Relaxed crystal structures

Ti5CuBi3 (P63/mcm), relaxed in r2SCAN+rVV10:
{"group": "P6_3/mcm", "cell": {"a": 8.306, "c": 5.562}, "sites": [["Ti", "4d", "1/3", "2/3", 0], ["Ti", "6g", 0.2627, 0, 0.25], ["Cu", "2b", 0, 0, 0], ["Bi", "6g", 0.6172, 0, 0.25]]}

YBi (Fm-3m), relaxed in r2SCAN+rVV10:
{"group": "Fm-3m", "cell": {"a": 6.293}, "sites": [["Y", "4a", 0, 0, 0], ["Bi", "4b", 0.5, 0.5, 0.5]]}

La3MgBi5 (P63/mcm), relaxed in r2SCAN+rVV10:
{"group": "P6_3/mcm", "cell": {"a": 9.807, "c": 6.537}, "sites": [["La", "6g", 0.38, 0, 0.25], ["Mg", "2b", 0, 0, 0], ["Bi", "4d", "1/3", "2/3", 0], ["Bi", "6g", 0.7349, 0, 0.25]]}

Zr5CuBi3 (P63/mcm), relaxed in r2SCAN+rVV10:
{"group": "P6_3/mcm", "cell": {"a": 8.744, "c": 5.885}, "sites": [["Zr", "4d", "1/3", "2/3", 0], ["Zr", "6g", 0.2586, 0, 0.25], ["Cu", "2b", 0, 0, 0], ["Bi", "6g", 0.6137, 0, 0.25]]}

Zr3Ti2CuBi3 (P63/mcm), relaxed in r2SCAN+rVV10:
{"group": "P6_3/mcm", "cell": {"a": 8.602, "c": 5.747}, "sites": [["Ti", "4d", "1/3", "2/3", 0], ["Zr", "6g", 0.2592, 0, 0.25], ["Cu", "2b", 0, 0, 0], ["Bi", "6g", 0.6091, 0, 0.25]]}
